Relaxed structures: P63/mmc V2GaC(0001) on Cmcm BaPd(010)

17 cells of V2GaC(0001) on 6 of BaPd(010), with [7-5-20] along [10-2]; the film is strained by +0.4% and −3.0% in the plane and +1.0% along its normal. The learned potential PET-MAD placed the film on the substrate, for up to three pairs of terminations. DFT then relaxed up to 6 Å on each side of the interface, with the rest of the substrate held and the rest of the film rigid, and the same atoms of each slab alone.

The interface (24 Ba, 34 C, 34 Ga, 24 Pd and 68 V atoms), relaxed in r2SCAN+rVV10:
184
Lattice="4.3947 9.2219 0 -8.7894 9.2219 0 0 0 35.84" pbc="T T F"
Ba -2.197 5.771 6.571
Ba 2.198 5.771 6.571
Ba -6.592 10.382 6.571
Ba -2.197 10.382 6.571
Ba 2.198 10.382 6.571
Ba -2.197 14.993 6.571
Pd -0.003 3.468 7.55
Pd -4.398 8.078 7.55
Pd -0.003 8.078 7.55
Pd -4.398 12.689 7.55
Pd -0.003 12.689 7.55
Pd -4.398 17.3 7.55
Pd 0.003 1.16 9.051
Pd -4.391 5.771 9.051
Pd 0.003 5.771 9.051
Pd -4.391 10.382 9.051
Pd 0.003 10.382 9.051
Pd -4.391 14.993 9.051
Ba -2.2 3.462 9.89
Ba -6.594 8.073 9.89
Ba -2.2 8.073 9.89
Ba 2.195 8.073 9.89
Ba -6.594 12.684 9.89
Ba -2.2 12.684 9.89
Ba 0.013 10.318 12.432
Ba -4.425 10.501 12.421
Ba -4.452 15.066 12.429
Ba 0.051 5.802 12.463
Ba -0.044 1.179 12.633
Ba -4.434 5.772 12.848
Pd -2.254 8.143 12.997
Pd -2.174 3.527 13.067
Pd -6.642 8.072 13.056
Pd -2.205 12.529 13.246
Pd -6.58 12.502 13.448
Pd 2.185 8.125 13.846
Ba -0.175 3.742 15.614
Ba -0.642 7.98 15.599
Ba -4.533 8.751 15.57
Ba 0.19 12.18 15.573
Ba -4.179 13.384 15.617
Ba -3.867 17.526 15.754
Pd 2.139 9.786 16.266
Pd -2.373 10.65 16.345
Pd -6.549 11.352 16.289
Pd -2.778 5.619 16.397
Pd 2.106 6.783 16.363
Pd -5.561 5.867 16.484
V -0.371 1.466 18.493
V 1.491 3.616 18.524
V -1.389 4.215 18.543
V -4.216 4.743 18.528
V 0.447 6.337 18.505
V -2.406 6.905 18.54
V 2.254 8.52 18.474
V -6.288 10.138 18.537
V 1.244 11.215 18.527
V -1.656 11.787 18.541
V -5.516 15.03 18.531
V -5.266 7.445 18.561
V -0.629 9.098 18.564
V -3.436 9.609 18.576
V -4.488 12.304 18.573
V -2.685 14.501 18.555
V -3.682 17.182 18.616
C -0.097 3.106 19.585
C -2.938 3.65 19.609
C 1.712 5.271 19.601
C -1.122 5.829 19.617
C -3.966 6.371 19.624
C 3.516 7.435 19.621
C 0.675 7.996 19.571
C -2.158 8.543 19.649
C -7.86 9.628 19.615
C 2.5 10.155 19.613
C -0.347 10.724 19.61
C -3.197 11.248 19.648
C -6.048 11.775 19.639
C -1.389 13.425 19.625
C -4.238 13.943 19.648
C -5.002 9.075 19.657
C -2.416 16.116 19.661
V -1.645 2.575 20.739
V 0.157 4.736 20.738
V -2.682 5.288 20.748
V 1.953 6.913 20.729
V -0.86 7.45 20.745
V 3.765 9.083 20.737
V 0.937 9.62 20.731
V -7.614 11.251 20.745
V -0.096 12.341 20.739
V -5.519 5.823 20.757
V -3.715 7.994 20.771
V -6.565 8.542 20.775
V -1.899 10.178 20.768
V -4.76 10.708 20.769
V -2.94 12.881 20.769
V -5.806 13.422 20.756
V -3.991 15.584 20.773
Ga -0.382 1.494 22.856
Ga 1.427 3.662 22.859
Ga -1.404 4.205 22.855
Ga -4.245 4.752 22.861
Ga 0.403 6.374 22.855
Ga -2.434 6.918 22.86
Ga -5.285 7.463 22.868
Ga 2.205 8.546 22.853
Ga -0.623 9.088 22.857
Ga -3.474 9.637 22.866
Ga -6.329 10.182 22.863
Ga 1.178 11.257 22.852
Ga -1.658 11.806 22.864
Ga -4.514 12.351 22.865
Ga -2.697 14.518 22.865
Ga -5.561 15.06 22.859
Ga -3.743 17.232 22.863
V -1.65 2.571 24.956
V 0.159 4.74 24.956
V -2.684 5.283 24.956
V -5.528 5.825 24.956
V 1.969 6.91 24.956
V -0.875 7.453 24.956
V -3.718 7.995 24.956
V -6.562 8.538 24.956
V 3.779 9.08 24.956
V 0.935 9.623 24.956
V -1.909 10.165 24.956
V -4.752 10.708 24.956
V -7.596 11.25 24.956
V -0.099 12.335 24.956
V -2.943 12.877 24.956
V -5.786 13.42 24.956
V -3.977 15.59 24.956
C -0.095 3.11 26.076
C -2.938 3.653 26.076
C 1.715 5.28 26.076
C -1.129 5.823 26.076
C -3.972 6.365 26.076
C 3.524 7.45 26.076
C 0.681 7.993 26.076
C -2.163 8.535 26.076
C -5.006 9.078 26.076
C -7.85 9.62 26.076
C 2.49 10.162 26.076
C -0.353 10.705 26.076
C -3.197 11.247 26.076
C -6.04 11.79 26.076
C -1.387 13.417 26.076
C -4.231 13.96 26.076
C -2.421 16.13 26.076
V -0.347 1.48 27.191
V 1.463 3.649 27.191
V -1.381 4.192 27.191
V -4.224 4.734 27.191
V 0.429 6.362 27.191
V -2.415 6.904 27.191
V -5.258 7.447 27.191
V 2.238 8.532 27.191
V -0.605 9.074 27.191
V -3.449 9.617 27.191
V -6.293 10.159 27.191
V 1.204 11.244 27.191
V -1.639 11.786 27.191
V -4.483 12.329 27.191
V -2.673 14.499 27.191
V -5.517 15.041 27.191
V -3.707 17.211 27.191
Ga -1.641 2.571 29.293
Ga 0.168 4.741 29.293
Ga -2.675 5.284 29.293
Ga -5.519 5.826 29.293
Ga 1.978 6.911 29.293
Ga -0.866 7.454 29.293
Ga -3.709 7.996 29.293
Ga -6.553 8.539 29.293
Ga 3.788 9.081 29.293
Ga 0.944 9.623 29.293
Ga -1.9 10.166 29.293
Ga -4.743 10.708 29.293
Ga -7.587 11.251 29.293
Ga -0.09 12.336 29.293
Ga -2.934 12.878 29.293
Ga -5.777 13.421 29.293
Ga -3.968 15.591 29.293

The strained slab of P63/mmc V2GaC(0001) alone (34 C, 34 Ga and 68 V atoms), relaxed in r2SCAN+rVV10:
136
Lattice="4.3947 9.2219 0 -8.7894 9.2219 0 0 0 24" pbc="T T F"
V -0.362 1.553 6.646
V 1.447 3.723 6.646
V -1.396 4.266 6.646
V -4.24 4.808 6.646
V 0.413 6.435 6.646
V -2.43 6.978 6.646
V -5.274 7.52 6.646
V 2.223 8.605 6.646
V -0.621 9.148 6.646
V -3.464 9.69 6.646
V -6.308 10.233 6.646
V 1.189 11.318 6.646
V -1.655 11.86 6.646
V -4.499 12.402 6.646
V -2.689 14.572 6.646
V -5.533 15.115 6.646
V -3.723 17.285 6.646
C -0.117 3.188 7.69
C -2.961 3.73 7.69
C 1.692 5.357 7.69
C -1.151 5.9 7.69
C -3.995 6.442 7.69
C 3.502 7.527 7.691
C 0.658 8.07 7.69
C -2.186 8.612 7.69
C -5.029 9.155 7.69
C -7.873 9.697 7.69
C 2.468 10.24 7.69
C -0.376 10.782 7.69
C -3.22 11.325 7.69
C -6.063 11.867 7.69
C -1.41 13.495 7.69
C -4.254 14.037 7.69
C -2.444 16.207 7.69
V -1.678 2.65 8.832
V 0.131 4.82 8.832
V -2.712 5.362 8.832
V -5.556 5.905 8.832
V 1.941 6.99 8.832
V -0.903 7.532 8.832
V -3.746 8.075 8.832
V -6.59 8.617 8.832
V 3.75 9.16 8.832
V 0.907 9.702 8.832
V -1.937 10.244 8.832
V -4.78 10.787 8.832
V -7.624 11.329 8.832
V -0.127 12.414 8.832
V -2.971 12.957 8.832
V -5.814 13.499 8.832
V -4.005 15.669 8.832
Ga -0.396 1.572 10.944
Ga 1.414 3.742 10.944
Ga -1.43 4.284 10.944
Ga -4.273 4.827 10.944
Ga 0.38 6.454 10.944
Ga -2.464 6.997 10.944
Ga -5.307 7.539 10.944
Ga 2.189 8.624 10.944
Ga -0.654 9.166 10.944
Ga -3.498 9.709 10.944
Ga -6.342 10.252 10.944
Ga 1.155 11.336 10.944
Ga -1.688 11.879 10.944
Ga -4.532 12.421 10.944
Ga -2.722 14.591 10.944
Ga -5.566 15.134 10.944
Ga -3.756 17.303 10.944
V -1.669 2.646 13.036
V 0.141 4.816 13.036
V -2.703 5.358 13.036
V -5.546 5.901 13.036
V 1.95 6.986 13.036
V -0.893 7.528 13.036
V -3.737 8.07 13.036
V -6.581 8.613 13.036
V 3.76 9.155 13.036
V 0.916 9.698 13.036
V -1.927 10.24 13.036
V -4.771 10.783 13.036
V -7.615 11.325 13.036
V -0.118 12.41 13.036
V -2.961 12.953 13.036
V -5.805 13.495 13.036
V -3.995 15.665 13.036
C -0.113 3.186 14.156
C -2.957 3.728 14.156
C 1.696 5.356 14.156
C -1.147 5.898 14.156
C -3.991 6.44 14.156
C 3.506 7.525 14.156
C 0.662 8.068 14.156
C -2.181 8.61 14.156
C -5.025 9.153 14.156
C -7.869 9.695 14.156
C 2.472 10.238 14.156
C -0.372 10.78 14.156
C -3.216 11.323 14.156
C -6.059 11.865 14.156
C -1.406 13.492 14.156
C -4.25 14.035 14.156
C -2.44 16.205 14.156
V -0.365 1.555 15.271
V 1.444 3.725 15.271
V -1.4 4.267 15.271
V -4.243 4.809 15.271
V 0.41 6.437 15.271
V -2.434 6.979 15.271
V -5.277 7.522 15.271
V 2.22 8.607 15.271
V -0.624 9.149 15.271
V -3.468 9.692 15.271
V -6.311 10.234 15.271
V 1.186 11.319 15.271
V -1.658 11.862 15.271
V -4.502 12.404 15.271
V -2.692 14.574 15.271
V -5.536 15.116 15.271
V -3.726 17.286 15.271
Ga -1.66 2.647 17.373
Ga 0.15 4.816 17.373
Ga -2.694 5.359 17.373
Ga -5.538 5.901 17.373
Ga 1.959 6.986 17.373
Ga -0.884 7.529 17.373
Ga -3.728 8.071 17.373
Ga -6.572 8.614 17.373
Ga 3.769 9.156 17.373
Ga 0.925 9.699 17.373
Ga -1.918 10.241 17.373
Ga -4.762 10.784 17.373
Ga -7.606 11.326 17.373
Ga -0.109 12.411 17.373
Ga -2.953 12.954 17.373
Ga -5.796 13.496 17.373
Ga -3.987 15.666 17.373

The interface (24 Ba, 34 C, 34 Ga, 24 Pd and 68 V atoms), relaxed in r2SCAN+rVV10:
184
Lattice="4.3947 9.2219 0 -8.7894 9.2219 0 0 0 36" pbc="T T F"
Ba -2.197 5.771 6.546
Ba 2.198 5.771 6.546
Ba -6.592 10.382 6.546
Ba -2.197 10.382 6.546
Ba 2.198 10.382 6.546
Ba -2.197 14.993 6.546
Pd -0.003 3.468 7.526
Pd -4.398 8.078 7.526
Pd -0.003 8.078 7.526
Pd -4.398 12.689 7.526
Pd -0.003 12.689 7.526
Pd -4.398 17.3 7.526
Pd 0.003 1.16 9.027
Pd -4.391 5.771 9.027
Pd 0.003 5.771 9.027
Pd -4.391 10.382 9.027
Pd 0.003 10.382 9.027
Pd -4.391 14.993 9.027
Ba -2.2 3.462 9.866
Ba -6.594 8.073 9.866
Ba -2.2 8.073 9.866
Ba 2.195 8.073 9.866
Ba -6.594 12.684 9.866
Ba -2.2 12.684 9.866
Ba 0.017 10.408 12.346
Ba 0.016 1.177 12.424
Ba -4.374 5.812 12.409
Ba 0.002 5.767 12.392
Ba -4.403 10.396 12.397
Ba -4.402 15.027 12.41
Pd -2.181 3.517 13.195
Pd -2.161 8.104 13.177
Pd 2.181 8.081 13.194
Pd -2.191 12.846 13.224
Pd -6.589 8.121 13.319
Pd -6.59 12.607 13.275
Pd -2.19 10.473 14.517
Pd 2.192 5.758 14.597
Pd 2.207 10.407 14.584
Pd -2.165 5.822 14.656
Pd -6.567 10.385 14.913
Pd -2.171 15.076 14.865
Ba 0.056 12.618 15.725
Ba -4.264 8.143 15.756
Ba 0.019 8.187 15.795
Ba -4.375 12.743 15.762
Ba -4.479 17.347 15.8
Ba -0.048 3.607 15.858
Ga -1.81 15.025 17.301
Ga -6.87 10.639 17.362
Ga -2.141 7.457 18.638
Ga 1.478 11.511 18.631
Ga -0.243 1.537 18.7
Ga -1.497 4.653 18.696
Ga -4.111 5.248 18.748
Ga 0.785 6.487 18.667
Ga -0.6 9.884 18.723
Ga -3.439 10.033 18.725
Ga -6.833 13.015 18.683
Ga -5.395 7.796 18.84
Ga 2.258 8.759 18.778
Ga -1.619 12.572 18.786
Ga -5.128 15.337 18.781
Ga -3.544 17.546 18.918
Ga -4.21 12.595 18.962
V -1.476 2.88 20.823
V 0.329 5.047 20.795
V -0.687 7.814 20.806
V -3.583 8.333 20.835
V 0.069 12.661 20.836
V -2.536 5.642 20.858
V -5.391 6.129 20.939
V 2.125 7.221 20.909
V -6.408 8.87 20.941
V 3.913 9.381 20.917
V 1.079 9.956 20.888
V -1.779 10.527 20.898
V -4.609 11.019 20.943
V -7.428 11.548 20.878
V -5.589 13.744 20.892
V -2.778 13.236 20.988
V -3.804 15.903 20.966
C 0.078 3.418 21.94
C -2.76 3.982 21.947
C -0.954 6.153 21.918
C -1.998 8.861 21.947
C 1.864 5.583 21.977
C -3.82 6.696 21.981
C -6.645 7.246 22.045
C 3.684 7.752 22.027
C 0.846 8.314 21.987
C -4.835 9.389 22.026
C -7.711 9.94 22.018
C 2.642 10.492 21.985
C -0.196 11.037 21.986
C -3.052 11.581 22.029
C -5.889 12.111 22.007
C -1.195 13.728 22.041
C -4.075 14.288 22.069
V -0.2 1.812 23.108
V 1.607 3.969 23.099
V -1.204 4.518 23.073
V -4.031 5.054 23.117
V 0.573 6.675 23.09
V -2.236 7.23 23.085
V -5.077 7.766 23.132
V 2.388 8.855 23.127
V -0.446 9.392 23.105
V -3.275 9.921 23.128
V -6.142 10.483 23.138
V 1.369 11.581 23.101
V -1.46 12.097 23.135
V -4.338 12.644 23.148
V -5.382 15.352 23.143
V -3.554 17.539 23.145
V -2.503 14.822 23.165
Ga -1.463 2.876 25.216
Ga 0.347 5.046 25.216
Ga -2.497 5.588 25.216
Ga -5.34 6.131 25.216
Ga 2.156 7.215 25.216
Ga -0.687 7.758 25.216
Ga -3.531 8.3 25.216
Ga -6.374 8.843 25.216
Ga 3.966 9.385 25.216
Ga 1.123 9.928 25.216
Ga -1.721 10.47 25.216
Ga -4.565 11.013 25.216
Ga -7.408 11.555 25.216
Ga 0.088 12.64 25.216
Ga -2.755 13.183 25.216
Ga -5.599 13.725 25.216
Ga -3.789 15.895 25.216
V -0.172 1.792 27.328
V 1.638 3.962 27.328
V -1.206 4.504 27.328
V -4.049 5.047 27.328
V 0.604 6.674 27.328
V -2.24 7.216 27.328
V -5.083 7.759 27.328
V 2.414 8.844 27.328
V -0.43 9.386 27.328
V -3.274 9.929 27.328
V -6.117 10.471 27.328
V 1.379 11.556 27.328
V -1.464 12.099 27.328
V -4.308 12.641 27.328
V -2.498 14.811 27.328
V -5.342 15.353 27.328
V -3.532 17.523 27.328
C 0.082 3.422 28.448
C -2.762 3.965 28.448
C 1.891 5.592 28.448
C -0.952 6.135 28.448
C -3.796 6.677 28.448
C -6.639 7.22 28.448
C 0.857 8.305 28.448
C -1.986 8.847 28.448
C -4.83 9.39 28.448
C -7.673 9.932 28.448
C 2.667 10.475 28.448
C -0.177 11.017 28.448
C -3.02 11.559 28.448
C -5.864 12.102 28.448
C -1.211 13.729 28.448
C -4.054 14.272 28.448
C -5.088 16.984 28.448
V -1.476 2.881 29.513
V 0.334 5.051 29.513
V -2.51 5.594 29.513
V -5.353 6.136 29.513
V 2.143 7.221 29.513
V -0.7 7.764 29.513
V -3.544 8.306 29.513
V -6.388 8.848 29.513
V 3.953 9.391 29.513
V 1.109 9.934 29.513
V -1.734 10.476 29.513
V -4.578 11.018 29.513
V -7.421 11.561 29.513
V 0.075 12.646 29.513
V -2.768 13.188 29.513
V -5.612 13.731 29.513
V -3.802 15.901 29.513

The strained slab of P63/mmc V2GaC(0001) alone (34 C, 34 Ga and 68 V atoms), relaxed in r2SCAN+rVV10:
136
Lattice="4.3947 9.2219 0 -8.7894 9.2219 0 0 0 24" pbc="T T F"
Ga -0.201 1.856 6.619
Ga 1.61 4.024 6.618
Ga -1.235 4.569 6.619
Ga -4.078 5.111 6.619
Ga 0.576 6.736 6.618
Ga -2.27 7.282 6.619
Ga -5.112 7.822 6.619
Ga -7.958 8.366 6.619
Ga 2.383 8.909 6.619
Ga -0.46 9.449 6.618
Ga -3.304 9.995 6.619
Ga -6.146 10.534 6.619
Ga 1.351 11.62 6.619
Ga -1.493 12.161 6.618
Ga -4.337 12.706 6.619
Ga -2.527 14.874 6.619
Ga -5.371 15.418 6.619
V -1.489 2.938 8.741
V 0.321 5.107 8.741
V -2.523 5.65 8.741
V -5.367 6.193 8.742
V 2.13 7.278 8.741
V -0.713 7.82 8.741
V -3.557 8.363 8.741
V -6.401 8.905 8.741
V 3.94 9.448 8.741
V 1.096 9.99 8.742
V -1.747 10.532 8.741
V -4.591 11.075 8.742
V -7.434 11.617 8.741
V 0.062 12.702 8.741
V -2.781 13.245 8.741
V -5.625 13.787 8.741
V -3.815 15.957 8.741
C 0.069 3.473 9.863
C -2.775 4.016 9.863
C 1.878 5.643 9.863
C -0.965 6.185 9.863
C -3.809 6.728 9.863
C -6.653 7.27 9.863
C 3.688 7.813 9.863
C 0.844 8.355 9.863
C -1.999 8.898 9.863
C -4.843 9.44 9.863
C -7.687 9.982 9.862
C 2.654 10.525 9.863
C -0.19 11.068 9.863
C -3.033 11.61 9.863
C -5.877 12.153 9.863
C -1.224 13.78 9.863
C -4.067 14.322 9.863
V -0.186 1.842 10.982
V 1.624 4.012 10.981
V -1.22 4.554 10.982
V -4.064 5.097 10.982
V 0.59 6.724 10.982
V -2.254 7.266 10.982
V -5.098 7.809 10.982
V -7.941 8.351 10.981
V 2.399 8.894 10.982
V -0.445 9.436 10.982
V -3.288 9.979 10.982
V -6.132 10.521 10.981
V 1.365 11.606 10.982
V -1.479 12.149 10.982
V -4.322 12.691 10.982
V -2.513 14.861 10.982
V -5.356 15.403 10.982
Ga -1.471 2.921 13.074
Ga 0.339 5.091 13.074
Ga -2.505 5.633 13.074
Ga -5.348 6.176 13.074
Ga 2.149 7.261 13.074
Ga -0.695 7.803 13.074
Ga -3.539 8.346 13.074
Ga -6.382 8.888 13.074
Ga 3.958 9.431 13.074
Ga 1.115 9.973 13.074
Ga -1.729 10.516 13.074
Ga -4.573 11.058 13.074
Ga -7.416 11.601 13.074
Ga 0.08 12.686 13.074
Ga -2.763 13.228 13.074
Ga -5.607 13.771 13.074
Ga -3.797 15.94 13.074
V -0.179 1.837 15.186
V 1.63 4.007 15.186
V -1.214 4.55 15.186
V -4.057 5.092 15.186
V 0.596 6.719 15.186
V -2.248 7.262 15.186
V -5.091 7.804 15.186
V -7.935 8.347 15.186
V 2.406 8.889 15.186
V -0.438 9.432 15.186
V -3.282 9.974 15.186
V -6.125 10.517 15.186
V 1.371 11.602 15.186
V -1.472 12.144 15.186
V -4.316 12.687 15.186
V -2.506 14.856 15.186
V -5.35 15.399 15.186
C 0.074 3.468 16.306
C -2.77 4.01 16.306
C 1.883 5.638 16.306
C -0.96 6.18 16.306
C -3.804 6.723 16.306
C -6.647 7.265 16.306
C 3.693 7.808 16.306
C 0.849 8.35 16.306
C -1.994 8.893 16.306
C -4.838 9.435 16.306
C -7.681 9.977 16.306
C 2.659 10.52 16.306
C -0.185 11.062 16.306
C -3.028 11.605 16.306
C -5.872 12.147 16.306
C -1.219 13.775 16.306
C -4.062 14.317 16.306
V -1.484 2.927 17.372
V 0.326 5.097 17.372
V -2.518 5.639 17.372
V -5.361 6.182 17.372
V 2.135 7.266 17.372
V -0.708 7.809 17.372
V -3.552 8.351 17.372
V -6.395 8.894 17.372
V 3.945 9.436 17.372
V 1.101 9.979 17.372
V -1.742 10.521 17.372
V -4.586 11.064 17.372
V -7.429 11.606 17.372
V 0.067 12.691 17.372
V -2.776 13.234 17.372
V -5.62 13.776 17.372
V -3.81 15.946 17.372
